Relaxed structures from a DFT study of interstitial C near the interface of SiO2 on 4H-SiC(1-100)

They can include metastable forms and reference structures, such as a clean host or a free molecule. Learned potentials proposed many of the starting structures, and made any amorphous part.

A periodic cell (C161H8O138Si224, charge +2), relaxed in HSE06:
531
Lattice="12.3112 10.0772 0 -12.3112 10.0772 0 -0.1149 0.7693 25.09" pbc="T T T"
Si -4.682 5.171 0.198
Si 4.53 5.279 0.193
C -4.542 7.075 0.216
C 7.766 7.073 0.214
C -7.697 7.194 0.167
C 4.605 7.191 0.185
H -9.268 10.028 0.189
H 3.039 10.021 0.19
Si -4.686 15.247 0.2
Si 4.533 15.357 0.18
Si 1.483 5.292 0.334
C 1.493 7.181 0.266
Si 1.485 15.371 0.324
C 1.496 17.261 0.252
Si -1.559 5.146 0.366
C -1.566 7.038 0.385
Si -1.56 15.22 0.365
C -1.565 17.112 0.383
Si 3.031 2.784 1.135
C -3.155 4.541 1.143
Si -9.247 7.761 1.138
Si -6.139 7.771 1.065
Si 6.169 7.77 1.068
Si 6.102 12.767 1.147
Si 3.032 12.862 1.123
C -3.157 14.617 1.141
C -6.233 14.653 1.068
C 6.081 14.653 1.061
Si -0.013 2.648 1.172
Si -3.122 2.696 1.24
C -0.008 4.534 1.19
C 3.039 4.675 1.203
Si -3.093 7.756 1.216
Si -0.028 7.758 1.201
Si 3.059 7.759 1.151
Si 9.218 7.756 1.21
C -9.262 9.629 1.212
C -0.073 9.637 1.213
C 3.048 9.627 1.215
C -6.138 9.654 1.177
C -3.115 9.652 1.199
C 6.173 9.653 1.176
C 9.197 9.652 1.198
Si -0.011 12.725 1.169
Si -6.21 12.769 1.152
Si -3.122 12.773 1.239
C -0.006 14.611 1.185
C 3.041 14.755 1.191
Si -0.026 17.836 1.192
C -0.072 19.714 1.21
C 1.533 2.085 2.041
Si -10.807 10.27 2.049
Si -7.712 10.279 2.031
Si 4.599 10.28 2.03
C -7.755 12.177 2.016
C 1.535 12.162 2.037
C 4.555 12.178 2.01
C -1.564 2.079 2.085
Si -4.641 10.265 2.101
Si -1.584 10.262 2.108
Si 1.503 10.27 2.051
Si 7.67 10.267 2.1
Si 10.728 10.262 2.106
C -4.673 12.161 2.08
C -1.564 12.156 2.083
C 7.638 12.162 2.08
Si -6.194 5.215 2.879
Si -3.126 5.21 2.924
Si 6.115 5.216 2.881
C -6.155 7.114 2.865
C 3.057 7.135 2.938
C 6.154 7.114 2.866
Si -3.127 15.287 2.919
Si 3.053 15.326 2.95
C 3.062 17.213 2.927
Si -0.026 5.198 2.956
Si 3.049 5.249 2.961
C -3.098 7.105 2.965
C -0.023 7.098 2.959
Si -0.023 15.275 2.951
C -3.099 17.182 2.96
C -0.02 17.175 2.952
Si -1.567 2.702 3.84
Si 1.515 2.704 3.817
C -4.661 4.592 3.811
C -1.581 4.588 3.827
C 1.513 4.592 3.849
C 4.593 4.597 3.817
Si -7.7 7.749 3.786
Si -4.642 7.731 3.819
Si -1.56 7.728 3.846
Si 1.515 7.744 3.831
Si 7.669 7.734 3.812
Si 4.609 7.751 3.787
C -10.807 9.632 3.829
C -7.71 9.637 3.814
C 1.504 9.632 3.831
C 4.601 9.638 3.813
Si -7.736 12.784 3.801
Si -4.654 12.78 3.831
Si -1.565 12.777 3.836
Si 1.52 12.78 3.814
Si 4.576 12.785 3.797
Si 7.657 12.782 3.835
C -4.662 14.668 3.808
C -1.581 14.664 3.821
C 1.519 14.669 3.841
C 4.593 14.675 3.809
Si -1.558 17.807 3.837
Si 1.52 17.821 3.822
C -4.638 9.62 3.858
C -1.571 9.617 3.865
C 7.674 9.621 3.856
C 10.74 9.618 3.863
Si -0.027 0.182 4.721
C -0.027 2.079 4.716
Si -9.259 10.257 4.696
Si -6.181 10.26 4.709
Si -3.103 10.253 4.737
Si -0.028 10.256 4.724
Si 3.052 10.259 4.697
Si 6.129 10.263 4.708
Si 9.208 10.257 4.735
C -9.265 12.152 4.699
C -6.193 12.154 4.695
C -3.106 12.152 4.721
C -0.025 12.153 4.711
C 3.049 12.154 4.699
C 6.117 12.155 4.695
C 9.205 12.154 4.726
Si -4.646 5.222 5.59
Si -1.573 5.221 5.6
Si 1.503 5.223 5.614
Si 4.594 5.225 5.585
C -7.705 7.12 5.577
C -4.637 7.113 5.6
C -1.563 7.111 5.621
C 1.51 7.116 5.616
C 4.602 7.12 5.577
C 7.671 7.114 5.59
Si -4.648 15.301 5.579
Si -1.572 15.299 5.591
Si 1.515 15.299 5.604
Si 4.598 15.3 5.58
C -1.562 17.188 5.612
C 1.519 17.192 5.606
Si -0.036 2.703 6.482
C -3.101 4.591 6.494
C -0.043 4.592 6.504
C 3.052 4.59 6.486
Si -6.17 7.739 6.474
Si -3.099 7.736 6.497
Si -0.032 7.737 6.507
Si 3.059 7.74 6.473
Si 6.137 7.744 6.463
C -9.262 9.624 6.479
C -6.174 9.629 6.485
C -3.095 9.626 6.51
C -0.03 9.624 6.504
C 3.049 9.627 6.479
C 6.135 9.628 6.483
C 9.216 9.626 6.508
Si -9.272 12.776 6.458
Si -6.182 12.776 6.451
Si -3.098 12.777 6.482
Si -0.03 12.775 6.475
Si 3.048 12.778 6.462
Si 6.129 12.778 6.457
Si 9.212 12.778 6.495
C -6.177 14.664 6.474
C -3.11 14.666 6.486
C -0.037 14.664 6.481
C 3.059 14.668 6.489
C 6.127 14.665 6.469
Si -3.103 17.818 6.478
Si -0.023 17.816 6.486
Si 3.065 17.813 6.475
C -0.029 19.702 6.498
Si -7.721 10.251 7.342
Si 4.591 10.26 7.344
C -7.723 12.146 7.31
C 1.5 12.149 7.35
C 4.591 12.152 7.323
C -1.557 2.083 7.406
C 1.497 2.073 7.353
Si -10.804 10.255 7.365
Si -4.634 10.258 7.368
Si -1.559 10.255 7.395
Si 1.509 10.256 7.369
Si 7.675 10.257 7.369
Si 10.754 10.262 7.393
C 7.667 12.15 7.359
C -4.64 12.157 7.353
C -1.563 12.155 7.394
C -6.157 7.114 8.249
C 6.147 7.111 8.238
Si -6.18 15.303 8.23
Si -3.103 15.303 8.25
Si -0.027 15.296 8.242
Si 6.133 15.296 8.232
Si -3.096 5.223 8.271
Si -0.055 5.221 8.282
Si 3.042 5.222 8.252
C -3.093 7.117 8.282
C -0.04 7.115 8.3
C 3.061 7.113 8.261
Si 3.067 15.293 8.267
C -3.102 17.189 8.26
C -0.029 17.186 8.269
C 3.069 17.188 8.267
Si -7.73 12.773 9.042
Si 1.481 2.688 9.113
C -4.647 4.59 9.104
C 1.49 4.58 9.142
C 4.603 4.584 9.123
Si -7.683 7.722 9.136
Si 1.516 7.74 9.143
Si 4.62 7.74 9.112
Si 7.674 7.736 9.135
C -10.811 9.618 9.149
C -7.712 9.609 9.115
C -4.621 9.638 9.148
C 4.597 9.615 9.111
C 7.684 9.617 9.148
Si -4.642 12.783 9.105
Si 1.496 12.764 9.108
Si 4.599 12.777 9.071
Si 7.668 12.778 9.121
C 1.497 14.654 9.126
Si -1.572 17.816 9.142
Si 1.519 17.811 9.136
Si -1.557 2.706 9.192
C -1.577 4.601 9.234
Si -4.628 7.745 9.155
Si -1.579 7.745 9.201
C -1.558 9.64 9.187
C 1.502 9.623 9.155
C 10.759 9.623 9.177
Si -1.549 12.772 9.167
C -4.646 14.673 9.16
C -1.567 14.665 9.162
C 4.616 14.667 9.163
C -9.257 12.109 9.889
C -6.204 12.143 9.915
C 3.056 12.118 9.902
Si -9.253 10.21 9.99
Si 3.062 10.225 9.997
Si -6.181 10.253 9.971
Si 6.129 10.26 9.979
Si 9.218 10.258 10.047
C 6.113 12.139 9.953
C 9.2 12.142 10.027
C -3.121 12.183 10.049
C -0.007 2.084 10.115
Si -3.093 10.283 10.056
Si -0.02 10.259 10.083
C -0.011 12.16 10.09
Si -0.02 20.331 10.082
Si -4.652 5.229 10.847
Si 1.474 5.231 10.897
Si 4.613 5.237 10.877
C -7.636 7.112 10.928
C -4.619 7.137 10.945
C 1.527 7.122 10.924
C 4.663 7.116 10.893
C 7.681 7.099 10.942
Si -4.659 15.312 10.906
Si -1.539 15.31 10.9
Si 1.494 15.299 10.878
C -1.598 17.174 10.938
C 1.52 17.184 10.915
Si -1.588 5.256 11.046
C -1.595 7.158 11.031
Si 4.658 15.29 10.969
Si -6.257 12.731 11.629
Si -9.28 12.756 11.571
Si 3.041 12.77 11.596
O -3.112 14.613 11.574
C 3.05 4.567 11.691
Si 3.116 7.704 11.746
C -6.158 9.695 11.746
C 6.137 9.667 11.743
Si 6.075 12.745 11.703
C 3.031 14.658 11.723
C -3.185 4.557 11.799
Si -6.125 7.808 11.827
Si -0.011 7.763 11.824
Si 6.154 7.806 11.824
C -9.244 9.551 11.777
C 3.076 9.567 11.786
C 9.222 9.654 11.845
Si -3.115 12.799 11.805
Si 9.213 12.751 11.796
C -6.163 14.638 11.832
C 6.214 14.618 11.848
Si -0.026 17.796 11.79
Si 3.111 17.755 11.76
Si -3.114 17.852 11.821
Si -0.01 2.742 11.926
C -0.017 4.641 11.949
Si -3.143 7.839 11.895
C -0.024 9.636 11.897
C -3.098 9.737 11.855
Si -0.002 12.807 11.885
C -0.071 14.689 11.869
C -0.022 19.667 11.883
C -7.782 12.126 12.536
C 1.629 2.038 12.64
Si -7.719 10.235 12.613
Si 4.593 10.279 12.64
C 1.617 12.127 12.642
C 4.517 12.165 12.578
C 7.609 12.18 12.633
C -4.752 12.32 12.646
C -1.568 2.066 12.713
Si -10.744 10.195 12.688
Si 1.574 10.224 12.689
Si 7.643 10.307 12.664
Si -4.674 10.384 12.677
C -1.592 12.226 12.702
Si -1.555 10.324 12.805
Si 10.764 10.269 12.795
O -3.618 4.946 13.145
O 3.349 6.904 13.195
O 3.268 16.996 13.218
O 0.061 7.085 13.317
O -0.113 17.082 13.267
Si 3.066 5.324 13.352
Si 2.989 15.404 13.426
O -5.939 7.545 13.459
O 6.267 7.511 13.469
O -3.358 7.613 13.526
Si 7.152 14.515 13.516
Si 0.189 5.493 13.638
Si 0.078 15.484 13.572
C -3.356 17.355 13.582
H -1.64 2.449 13.741
H -1.603 12.605 13.732
Si -6.134 14.422 13.663
O -5.17 13.07 13.829
O 2.168 2.517 13.927
O 2.122 12.604 13.917
O 7.319 12.901 13.865
H -7.688 9.837 14.036
H 4.633 9.829 14.045
O 4.323 4.337 14.08
Si -8.516 12.725 14.075
Si 3.764 12.855 14.113
O 1.707 5.169 14.184
O -10.586 9.72 14.222
O 1.744 9.73 14.218
O 7.561 9.69 14.172
O -4.729 9.782 14.185
O 1.557 15.297 14.15
Si -4.681 8.147 14.344
O 3.999 14.479 14.297
Si 7.503 8.081 14.419
O 10.811 9.794 14.359
O -1.483 9.923 14.392
C -2.443 17.239 14.484
O -0.91 14.887 14.704
O -5.709 5.119 14.832
O -0.807 5.142 14.846
O -5.726 15.265 14.934
O -1.707 17.184 15.365
O -8.047 12.222 15.489
O 4.197 12.179 15.484
O 2.77 7.752 15.746
Si 1.74 9.012 15.664
Si 1.763 19.13 15.699
O 2.785 17.863 15.767
O -4.712 7.881 15.93
O 0.215 8.511 15.906
Si -1.138 9.412 15.909
Si -1.126 19.593 15.928
O 7.591 7.913 16.028
O 0.24 18.704 16.044
Si -0.998 14.605 16.317
Si -0.93 4.791 16.425
O -7.232 6.438 16.449
O -1.268 13.019 16.422
Si 6.106 15.26 16.368
O -1.279 3.223 16.526
O 5.013 6.444 16.505
Si -6.229 15.319 16.496
O -2.397 8.675 16.558
O 11.645 10.87 16.636
O 9.866 9.068 16.734
O -9.98 10.175 16.73
Si -8.317 7.554 16.841
O 2.247 10.101 16.759
Si 3.935 7.578 16.871
O -0.768 10.595 16.923
Si 4.184 12.946 16.914
Si -8.101 12.953 16.949
O -6.815 13.902 16.999
O 5.467 13.899 16.963
O -2.253 15.317 17.023
O 2.97 3.901 17.056
O -2.153 5.565 17.114
O -7.671 9.052 17.094
O 4.587 9.066 17.099
O 2.926 13.946 17.077
O 0.402 14.932 17.09
O 0.499 5.036 17.185
O -4.852 5.276 17.191
Si -3.837 8.389 17.241
Si 8.492 8.459 17.321
O -4.924 15.466 17.352
Si -0.578 2.122 17.473
Si -0.592 12.045 17.522
Si -8.696 10.174 17.728
Si 3.554 10.188 17.732
O 0.95 12.465 17.748
O 0.957 2.527 17.758
Si 1.51 13.984 17.835
Si 1.573 4.014 17.866
O -8.11 11.679 17.933
O 4.149 11.682 17.926
Si -3.515 5.572 18.001
O -4.53 9.686 17.969
Si -3.482 15.619 18.023
O 7.665 9.636 18.097
O 3.271 17.212 18.229
O -3.691 7.175 18.333
O 3.213 7.164 18.256
O -3.47 17.245 18.284
O -1.264 2.084 18.918
O -1.275 12.246 18.959
O -3.441 4.398 19.131
O -9.114 9.626 19.187
O 3.168 9.649 19.208
O -3.437 14.48 19.183
O 1.902 4.402 19.391
O 1.773 14.432 19.359
Si -4.296 10.235 19.517
Si -8.974 8.047 19.569
Si 3.321 8.078 19.597
O -2.729 9.81 19.648
Si 7.977 10.245 19.6
O 9.55 9.826 19.681
O -4.425 11.894 19.794
O 7.868 11.907 19.838
O -7.5 7.807 20.165
O 4.81 7.837 20.163
Si -3.763 13.353 20.341
Si 8.56 13.373 20.32
O -0.619 8.192 20.384
O -0.623 18.284 20.365
Si -1.018 2.186 20.517
O 2.08 7.674 20.513
O -5.309 9.346 20.473
O 2.072 17.736 20.462
O 6.992 9.366 20.592
Si -1.037 12.271 20.563
Si -1.647 9.404 20.774
Si -1.651 19.489 20.778
O 0.228 3.113 20.943
Si 1.238 4.372 20.871
Si 1.198 14.449 20.872
O 0.19 13.197 21.035
O 0.394 15.853 21.049
O -2.379 2.859 21.062
O 0.415 5.764 21.051
Si 0.609 7.374 21.097
Si -6.204 8.099 21.08
Si 6.09 8.09 21.115
O -0.79 10.753 21.072
O 11.518 10.759 21.078
O -2.415 12.904 21.117
Si 0.607 17.46 21.073
O 6.918 6.696 21.248
O -5.376 6.712 21.254
O 7.793 14.301 21.437
O -4.551 14.277 21.451
O 2.433 14.255 21.938
O 2.44 4.155 21.964
O -2.639 9.002 21.975
O 9.683 8.99 21.982
Si -4.512 5.681 22.174
Si -4.531 15.744 22.175
O -3.072 6.453 22.368
O -3.09 16.517 22.362
O -6.818 8.372 22.541
O 0.614 7.893 22.613
O 5.46 8.305 22.576
O 0.627 17.991 22.585
Si -2.937 7.911 23.093
O -9.373 8.977 23.139
Si -2.94 17.973 23.09
O 2.928 8.978 23.155
Si 2.746 4.513 23.512
Si 2.742 14.597 23.492
Si -7.836 8.942 23.631
O -4.998 5.487 23.722
Si 1.4 8.794 23.675
Si 4.462 8.929 23.651
O -11.541 10.309 23.708
O 0.761 10.302 23.71
O -5.011 15.561 23.726
Si 1.41 18.877 23.661
O 4.093 5.422 23.777
O -7.348 10.505 23.766
O 4.974 10.486 23.759
O 4.092 15.504 23.763
O 1.461 5.422 23.928
O -4.308 8.249 23.938
O 8.001 8.243 23.935
O -1.819 10.95 23.918
O 10.495 10.947 23.918
O -4.664 10.98 23.883
O 7.651 10.977 23.882
O 1.458 15.503 23.917
H -1.621 5.503 24.045
H -1.626 15.575 24.045
O -1.665 8.129 24.076
O -1.665 18.188 24.07
Si -0.328 1.039 24.584
O 2.861 3.265 24.583
Si -0.332 11.114 24.586
Si -6.137 11.199 24.574
Si 6.176 11.192 24.571
Si -3.242 11.285 24.622
Si 9.072 11.285 24.622
O 2.859 13.349 24.567
O -0.092 2.655 24.786
O -0.093 12.73 24.785
O -6.348 12.806 24.767
O 5.963 12.799 24.763
O -3.231 12.905 24.832
O 9.083 12.904 24.833
